Relaxed crystal structures

Li5Fe3Sb2O10 (P1), relaxed in r2SCAN+U:
{"group": "P1", "cell": {"a": 6.869, "b": 8.036, "c": 8.135, "alpha": 66.85, "beta": 89.14, "gamma": 87.43}, "sites": [["Li", "1a", 0, 0, 0], ["Li", "1a", 0.0513, 0.0709, 0.6341], ["Li", "1a", 0.1568, 0.1833, 0.2303], ["Li", "1a", 0.2568, 0.2847, 0.8554], ["Li", "1a", 0.345, 0.9056, 0.9105], ["Li", "1a", 0.4406, 0.4719, 0.082], ["Li", "1a", 0.5322, 0.5562, 0.6633], ["Li", "1a", 0.6206, 0.6271, 0.2899], ["Li", "1a", 0.7015, 0.7238, 0.8762], ["Li", "1a", 0.8388, 0.3771, 0.9503], ["Fe", "1a", 0.2487, 0.7717, 0.3416], ["Fe", "1a", 0.3362, 0.3683, 0.4571], ["Fe", "1a", 0.4466, 0.9644, 0.5424], ["Fe", "1a", 0.7454, 0.2685, 0.333], ["Fe", "1a", 0.8439, 0.8648, 0.4526], ["Fe", "1a", 0.9506, 0.4633, 0.5764], ["Sb", "1a", 0.0172, 0.5792, 0.1603], ["Sb", "1a", 0.1563, 0.6787, 0.7559], ["Sb", "1a", 0.5482, 0.0622, 0.1379], ["Sb", "1a", 0.6582, 0.1705, 0.7381], ["O", "1a", 0.0451, 0.3319, 0.3691], ["O", "1a", 0.0922, 0.8622, 0.8489], ["O", "1a", 0.1499, 0.8933, 0.5072], ["O", "1a", 0.1671, 0.4491, 0.981], ["O", "1a", 0.2434, 0.5199, 0.6279], ["O", "1a", 0.2742, 0.0256, 0.092], ["O", "1a", 0.34, 0.592, 0.2425], ["O", "1a", 0.3831, 0.1399, 0.6807], ["O", "1a", 0.4406, 0.7295, 0.7687], ["O", "1a", 0.4496, 0.1959, 0.2874], ["O", "1a", 0.5505, 0.8365, 0.3583], ["O", "1a", 0.557, 0.2892, 0.9051], ["O", "1a", 0.6422, 0.9449, 0.9635], ["O", "1a", 0.6445, 0.406, 0.532], ["O", "1a", 0.7442, 0.0434, 0.5795], ["O", "1a", 0.7287, 0.5, 0.1215], ["O", "1a", 0.8204, 0.0981, 0.1903], ["O", "1a", 0.878, 0.6344, 0.7225], ["O", "1a", 0.927, 0.2188, 0.7827], ["O", "1a", 0.9359, 0.6854, 0.3542]]}

Li5Bi2Fe3O10 (P1), relaxed in r2SCAN+U:
{"group": "P1", "cell": {"a": 6.823, "b": 8.18, "c": 8.525, "alpha": 68.95, "beta": 90.41, "gamma": 88.2}, "sites": [["Li", "1a", 0, 0, 0], ["Li", "1a", 0.0748, 0.0655, 0.6712], ["Li", "1a", 0.1009, 0.1184, 0.2897], ["Li", "1a", 0.2603, 0.3034, 0.8284], ["Li", "1a", 0.3689, 0.8937, 0.9034], ["Li", "1a", 0.4349, 0.4645, 0.1061], ["Li", "1a", 0.5585, 0.5652, 0.6724], ["Li", "1a", 0.602, 0.6149, 0.3086], ["Li", "1a", 0.7318, 0.7939, 0.8183], ["Li", "1a", 0.8013, 0.4156, 0.9378], ["Fe", "1a", 0.2409, 0.7644, 0.3587], ["Fe", "1a", 0.332, 0.355, 0.4682], ["Fe", "1a", 0.4474, 0.9681, 0.5527], ["Fe", "1a", 0.7469, 0.263, 0.3576], ["Fe", "1a", 0.838, 0.8548, 0.4688], ["Fe", "1a", 0.9508, 0.4585, 0.5709], ["Bi", "1a", 0.0138, 0.5777, 0.16], ["Bi", "1a", 0.1649, 0.6726, 0.7614], ["Bi", "1a", 0.5267, 0.0615, 0.158], ["Bi", "1a", 0.6632, 0.1722, 0.7538], ["O", "1a", 0.0296, 0.3254, 0.3835], ["O", "1a", 0.0885, 0.8486, 0.8761], ["O", "1a", 0.1476, 0.8901, 0.5187], ["O", "1a", 0.1804, 0.4482, 0.9834], ["O", "1a", 0.25, 0.5199, 0.6086], ["O", "1a", 0.2086, -0.0306, 0.1623], ["O", "1a", 0.3235, 0.589, 0.2584], ["O", "1a", 0.3659, 0.1322, 0.7002], ["O", "1a", 0.4582, 0.7471, 0.7645], ["O", "1a", 0.4456, 0.1972, 0.3487], ["O", "1a", 0.5294, 0.8168, 0.3883], ["O", "1a", 0.563, 0.3364, 0.8736], ["O", "1a", 0.6665, 0.9371, 0.9653], ["O", "1a", 0.6504, 0.3924, 0.5167], ["O", "1a", 0.7489, 0.0259, 0.5989], ["O", "1a", 0.7103, 0.4654, 0.1531], ["O", "1a", 0.8231, 0.0885, 0.2627], ["O", "1a", 0.8657, 0.6298, 0.7154], ["O", "1a", 0.9584, 0.2306, 0.7799], ["O", "1a", 0.9482, 0.6835, 0.3697]]}

Li5Fe3As2O10 (P1), relaxed in r2SCAN+U:
{"group": "P1", "cell": {"a": 6.7, "b": 7.907, "c": 7.81, "alpha": 66.04, "beta": 89.99, "gamma": 89.09}, "sites": [["Li", "1a", 0, 0, 0], ["Li", "1a", 0.0693, 0.0347, 0.6229], ["Li", "1a", 0.1875, 0.1996, 0.1614], ["Li", "1a", 0.2854, 0.2525, 0.7784], ["Li", "1a", 0.392, 0.864, 0.8929], ["Li", "1a", 0.4819, 0.4915, -0.007], ["Li", "1a", 0.5717, 0.5496, 0.6098], ["Li", "1a", 0.7067, 0.7212, 0.1584], ["Li", "1a", 0.7891, 0.7588, 0.7988], ["Li", "1a", 0.8899, 0.3566, 0.9033], ["Fe", "1a", 0.3025, 0.767, 0.3015], ["Fe", "1a", 0.3931, 0.3691, 0.3841], ["Fe", "1a", 0.4912, 0.9388, 0.5083], ["Fe", "1a", 0.8023, 0.276, 0.2768], ["Fe", "1a", 0.8804, 0.8785, 0.3802], ["Fe", "1a", 0.9746, 0.4579, 0.5063], ["As", "1a", 0.0821, 0.5882, 0.0863], ["As", "1a", 0.1876, 0.6564, 0.7037], ["As", "1a", 0.5513, 0.0936, 0.0794], ["As", "1a", 0.693, 0.147, 0.697], ["O", "1a", 0.092, 0.3739, 0.3055], ["O", "1a", 0.0934, 0.7867, 0.8517], ["O", "1a", 0.1853, 0.8763, 0.4962], ["O", "1a", 0.1681, 0.4551, 0.9355], ["O", "1a", 0.2691, 0.5148, 0.576], ["O", "1a", 0.3025, 0.0429, 0.0336], ["O", "1a", 0.3469, 0.6183, 0.1315], ["O", "1a", 0.4254, 0.1227, 0.6339], ["O", "1a", 0.4435, 0.6942, 0.7506], ["O", "1a", 0.4806, 0.2433, 0.2101], ["O", "1a", 0.585, 0.7765, 0.3789], ["O", "1a", 0.5929, 0.2852, 0.8429], ["O", "1a", 0.6828, 0.935, 0.899], ["O", "1a", 0.6834, 0.3732, 0.4858], ["O", "1a", 0.7817, 0.0272, 0.5532], ["O", "1a", 0.8238, 0.5411, 0.0528], ["O", "1a", 0.9257, 0.1183, 0.1688], ["O", "1a", 0.9249, 0.626, 0.6455], ["O", "1a", 0.9492, 0.2011, 0.7389], ["O", "1a", 1.0094, 0.7303, 0.2126]]}

Na5Fe3Sb2O10 (P1), relaxed in r2SCAN+U:
{"group": "P1", "cell": {"a": 7.205, "b": 8.621, "c": 8.485, "alpha": 63.29, "beta": 90.91, "gamma": 90.73}, "sites": [["Na", "1a", 0, 0, 0], ["Na", "1a", 0.0825, 0.1181, 0.5859], ["Na", "1a", 0.174, 0.2067, 0.2035], ["Na", "1a", 0.2638, 0.3021, 0.8108], ["Na", "1a", 0.372, 0.8982, 0.9072], ["Na", "1a", 0.4784, 0.5106, 0.0168], ["Na", "1a", 0.5829, 0.6151, 0.6032], ["Na", "1a", 0.6741, 0.6923, 0.2198], ["Na", "1a", 0.7723, 0.8048, 0.8], ["Na", "1a", 0.8799, 0.4084, 0.9093], ["Fe", "1a", 0.287, 0.801, 0.3069], ["Fe", "1a", 0.374, 0.4188, 0.4243], ["Fe", "1a", 0.476, 1.0087, 0.504], ["Fe", "1a", 0.7699, 0.2988, 0.309], ["Fe", "1a", 0.8857, 0.8926, 0.3932], ["Fe", "1a", 0.9766, 0.5045, 0.5193], ["Sb", "1a", 0.0591, 0.6027, 0.1255], ["Sb", "1a", 0.1797, 0.7132, 0.6971], ["Sb", "1a", 0.5782, 0.0978, 0.1098], ["Sb", "1a", 0.6789, 0.2102, 0.7035], ["O", "1a", 0.0766, 0.3764, 0.3481], ["O", "1a", 0.0903, 0.8578, 0.8013], ["O", "1a", 0.1868, 0.9255, 0.4519], ["O", "1a", 0.1791, 0.4935, 0.9226], ["O", "1a", 0.2551, 0.5717, 0.5708], ["O", "1a", 0.3184, 0.0469, 0.0714], ["O", "1a", 0.3714, 0.6358, 0.2116], ["O", "1a", 0.4132, 0.1829, 0.6357], ["O", "1a", 0.4474, 0.7746, 0.723], ["O", "1a", 0.4995, 0.2223, 0.2479], ["O", "1a", 0.5832, 0.878, 0.3329], ["O", "1a", 0.5889, 0.3128, 0.8693], ["O", "1a", 0.6727, 0.9928, 0.9433], ["O", "1a", 0.6769, 0.4336, 0.4878], ["O", "1a", 0.7475, 0.0871, 0.5614], ["O", "1a", 0.7885, 0.5254, 0.0945], ["O", "1a", 0.8437, 0.1285, 0.1761], ["O", "1a", 0.9105, 0.679, 0.6336], ["O", "1a", 0.9406, 0.2629, 0.738], ["O", "1a", 0.9809, 0.7308, 0.2826]]}

Na5Ca3Sb2O10 (P1), relaxed in r2SCAN+U:
{"group": "P1", "cell": {"a": 7.438, "b": 8.869, "c": 8.64, "alpha": 66.01, "beta": 89.68, "gamma": 89.7}, "sites": [["Na", "1a", 0, 0, 0], ["Na", "1a", 0.0896, 0.0786, 0.6205], ["Na", "1a", 0.1979, 0.2256, 0.1747], ["Na", "1a", 0.2915, 0.2835, 0.8096], ["Na", "1a", 0.398, 0.8807, 0.9134], ["Na", "1a", 0.4972, 0.5064, 0.0035], ["Na", "1a", 0.5909, 0.5682, 0.6311], ["Na", "1a", 0.6978, 0.7145, 0.1847], ["Na", "1a", 0.7866, 0.7819, 0.8105], ["Na", "1a", 0.8942, 0.3935, 0.9042], ["Ca", "1a", 0.3062, 0.7934, 0.2961], ["Ca", "1a", 0.3911, 0.3959, 0.4015], ["Ca", "1a", 0.4815, -0.0102, 0.5116], ["Ca", "1a", 0.8046, 0.2968, 0.3045], ["Ca", "1a", 0.8982, 0.8917, 0.4039], ["Ca", "1a", 0.9913, 0.4795, 0.5135], ["Sb", "1a", 0.0819, 0.6019, 0.0985], ["Sb", "1a", 0.1958, 0.6822, 0.7038], ["Sb", "1a", 0.5933, 0.1006, 0.1034], ["Sb", "1a", 0.6951, 0.1821, 0.714], ["O", "1a", 0.097, 0.324, 0.3751], ["O", "1a", 0.1031, 0.8029, 0.8525], ["O", "1a", 0.1913, 0.8983, 0.4949], ["O", "1a", 0.1919, 0.4744, 0.9086], ["O", "1a", 0.2795, 0.5577, 0.5619], ["O", "1a", 0.3405, 0.0526, 0.0684], ["O", "1a", 0.4164, 0.6352, 0.1797], ["O", "1a", 0.4405, 0.1499, 0.6622], ["O", "1a", 0.4506, 0.7349, 0.7376], ["O", "1a", 0.5117, 0.2305, 0.2371], ["O", "1a", 0.6004, 0.8908, 0.3172], ["O", "1a", 0.6051, 0.2978, 0.8717], ["O", "1a", 0.6841, 0.9851, 0.9465], ["O", "1a", 0.6916, 0.3955, 0.5053], ["O", "1a", 0.7708, 0.0489, 0.5808], ["O", "1a", 0.8234, 0.5469, 0.0673], ["O", "1a", 0.8502, 0.1346, 0.155], ["O", "1a", 0.9339, 0.6528, 0.6498], ["O", "1a", 0.9459, 0.2284, 0.7523], ["O", "1a", 1.0023, 0.7425, 0.2456]]}

Na5Fe3As2O10 (P1), relaxed in r2SCAN+U:
{"group": "P1", "cell": {"a": 7.085, "b": 8.476, "c": 8.242, "alpha": 62.94, "beta": 91.47, "gamma": 91.18}, "sites": [["Na", "1a", 0, 0, 0], ["Na", "1a", 0.0812, 0.1178, 0.5916], ["Na", "1a", 0.1795, 0.2222, 0.1965], ["Na", "1a", 0.2715, 0.3086, 0.8119], ["Na", "1a", 0.3734, 0.8963, 0.9151], ["Na", "1a", 0.4713, 0.521, 0.0187], ["Na", "1a", 0.5802, 0.6171, 0.6101], ["Na", "1a", 0.6766, 0.708, 0.2158], ["Na", "1a", 0.7774, 0.8076, 0.8061], ["Na", "1a", 0.8807, 0.4149, 0.9124], ["Fe", "1a", 0.2948, 0.8104, 0.3076], ["Fe", "1a", 0.3804, 0.4262, 0.4307], ["Fe", "1a", 0.4724, 1.0148, 0.5083], ["Fe", "1a", 0.7674, 0.2981, 0.3176], ["Fe", "1a", 0.8916, 0.8998, 0.3926], ["Fe", "1a", 0.9754, 0.5043, 0.5311], ["As", "1a", 0.0467, 0.5976, 0.1426], ["As", "1a", 0.1804, 0.7136, 0.706], ["As", "1a", 0.5807, 0.107, 0.1085], ["As", "1a", 0.6797, 0.2104, 0.7144], ["O", "1a", 0.0692, 0.3861, 0.3506], ["O", "1a", 0.0966, 0.8474, 0.8016], ["O", "1a", 0.187, 0.9293, 0.4579], ["O", "1a", 0.1806, 0.5056, 0.9058], ["O", "1a", 0.2475, 0.5873, 0.5714], ["O", "1a", 0.3376, 0.0577, 0.0724], ["O", "1a", 0.3798, 0.643, 0.2145], ["O", "1a", 0.4228, 0.186, 0.6462], ["O", "1a", 0.4342, 0.7722, 0.7258], ["O", "1a", 0.5085, 0.2282, 0.2337], ["O", "1a", 0.5893, 0.8971, 0.3221], ["O", "1a", 0.5939, 0.3087, 0.8753], ["O", "1a", 0.6718, 1.0043, 0.9417], ["O", "1a", 0.6779, 0.4252, 0.5093], ["O", "1a", 0.7413, 0.0933, 0.58], ["O", "1a", 0.8, 0.5391, 0.1006], ["O", "1a", 0.8371, 0.1373, 0.171], ["O", "1a", 0.9183, 0.6856, 0.634], ["O", "1a", 0.9269, 0.256, 0.7475], ["O", "1a", 0.9841, 0.7285, 0.2675]]}

Na5Mg3Sb2O10 (P1), relaxed in r2SCAN+U:
{"group": "P1", "cell": {"a": 7.067, "b": 8.493, "c": 8.416, "alpha": 64.49, "beta": 91.28, "gamma": 91.34}, "sites": [["Na", "1a", 0, 0, 0], ["Na", "1a", 0.0826, 0.1095, 0.5964], ["Na", "1a", 0.1745, 0.209, 0.2032], ["Na", "1a", 0.2636, 0.2912, 0.8144], ["Na", "1a", 0.3743, 0.8874, 0.9169], ["Na", "1a", 0.4791, 0.5091, 0.0204], ["Na", "1a", 0.5884, 0.6048, 0.6154], ["Na", "1a", 0.673, 0.6955, 0.2179], ["Na", "1a", 0.7704, 0.7925, 0.8104], ["Na", "1a", 0.8804, 0.4052, 0.9149], ["Mg", "1a", 0.2852, 0.7975, 0.3138], ["Mg", "1a", 0.3699, 0.4198, 0.4323], ["Mg", "1a", 0.476, 0.0036, 0.5074], ["Mg", "1a", 0.769, 0.2979, 0.3167], ["Mg", "1a", 0.8919, 0.8889, 0.3984], ["Mg", "1a", 0.9739, 0.5014, 0.5187], ["Sb", "1a", 0.0644, 0.6012, 0.1318], ["Sb", "1a", 0.1819, 0.7054, 0.7008], ["Sb", "1a", 0.5809, 0.0969, 0.1187], ["Sb", "1a", 0.6785, 0.2002, 0.7079], ["O", "1a", 0.0731, 0.3753, 0.3655], ["O", "1a", 0.0877, 0.8493, 0.8097], ["O", "1a", 0.1867, 0.924, 0.4602], ["O", "1a", 0.1851, 0.4844, 0.9165], ["O", "1a", 0.2602, 0.5676, 0.5596], ["O", "1a", 0.3174, 0.0357, 0.0853], ["O", "1a", 0.3703, 0.6341, 0.2127], ["O", "1a", 0.4102, 0.1731, 0.6373], ["O", "1a", 0.451, 0.7684, 0.7272], ["O", "1a", 0.5002, 0.225, 0.2564], ["O", "1a", 0.5879, 0.8789, 0.3471], ["O", "1a", 0.5867, 0.3069, 0.875], ["O", "1a", 0.674, 0.9871, 0.9513], ["O", "1a", 0.6761, 0.4243, 0.4866], ["O", "1a", 0.7479, 0.0745, 0.5642], ["O", "1a", 0.7872, 0.5238, 0.1006], ["O", "1a", 0.8492, 0.1316, 0.1854], ["O", "1a", 0.9108, 0.6668, 0.6327], ["O", "1a", 0.9418, 0.2598, 0.7408], ["O", "1a", 0.9879, 0.7396, 0.2805]]}

Na5Mn3Sb2O10 (P1), relaxed in r2SCAN+U:
{"group": "P1", "cell": {"a": 7.21, "b": 8.678, "c": 8.558, "alpha": 63.84, "beta": 91, "gamma": 90.95}, "sites": [["Na", "1a", 0, 0, 0], ["Na", "1a", 0.0813, 0.1103, 0.5987], ["Na", "1a", 0.1792, 0.2064, 0.204], ["Na", "1a", 0.2671, 0.2982, 0.8164], ["Na", "1a", 0.3766, 0.8924, 0.9144], ["Na", "1a", 0.4817, 0.5102, 0.0194], ["Na", "1a", 0.589, 0.6101, 0.614], ["Na", "1a", 0.6786, 0.6956, 0.2178], ["Na", "1a", 0.7734, 0.7988, 0.8074], ["Na", "1a", 0.8818, 0.4053, 0.9127], ["Mn", "1a", 0.2882, 0.7984, 0.3077], ["Mn", "1a", 0.3745, 0.4192, 0.4309], ["Mn", "1a", 0.476, 0.0059, 0.5097], ["Mn", "1a", 0.7741, 0.2987, 0.3125], ["Mn", "1a", 0.8947, 0.891, 0.3946], ["Mn", "1a", 0.9769, 0.5005, 0.5211], ["Sb", "1a", 0.0654, 0.5996, 0.1246], ["Sb", "1a", 0.1827, 0.7077, 0.7047], ["Sb", "1a", 0.5833, 0.0984, 0.1127], ["Sb", "1a", 0.6803, 0.2038, 0.7118], ["O", "1a", 0.0752, 0.3721, 0.3541], ["O", "1a", 0.0911, 0.8479, 0.8135], ["O", "1a", 0.187, 0.925, 0.4671], ["O", "1a", 0.1811, 0.4889, 0.9223], ["O", "1a", 0.2622, 0.5717, 0.5705], ["O", "1a", 0.3227, 0.045, 0.077], ["O", "1a", 0.3813, 0.6324, 0.2087], ["O", "1a", 0.4147, 0.1762, 0.6467], ["O", "1a", 0.4486, 0.763, 0.7344], ["O", "1a", 0.5033, 0.2261, 0.2443], ["O", "1a", 0.5922, 0.8817, 0.3374], ["O", "1a", 0.5909, 0.309, 0.8734], ["O", "1a", 0.6735, 0.9907, 0.9507], ["O", "1a", 0.6788, 0.4273, 0.4962], ["O", "1a", 0.7489, 0.079, 0.5739], ["O", "1a", 0.7953, 0.534, 0.0907], ["O", "1a", 0.8486, 0.1343, 0.1726], ["O", "1a", 0.9151, 0.6705, 0.6407], ["O", "1a", 0.9418, 0.254, 0.7469], ["O", "1a", 0.9872, 0.739, 0.274]]}

Na4Mn3Sb2O10 (P-1), relaxed in r2SCAN+U:
{"group": "P-1", "cell": {"a": 5.567, "b": 5.595, "c": 8.273, "alpha": 70.46, "beta": 71.02, "gamma": 78.13}, "sites": [["Na", "2i", 0.232, 0.9788, 0.5916], ["Na", "2i", 0.4069, 0.9765, 0.2136], ["Mn", "1a", 0, 0, 0], ["Mn", "2i", 0.3075, 0.4975, 0.8904], ["Sb", "2i", 0.1014, 0.4983, 0.3006], ["O", "2i", 0.0469, 0.2869, 0.1627], ["O", "2i", 0.108, 0.7071, 0.4602], ["O", "2i", 0.1912, 0.2585, 0.7726], ["O", "2i", 0.3205, 0.724, 0.0736], ["O", "2i", 0.4194, 0.2847, 0.327]]}
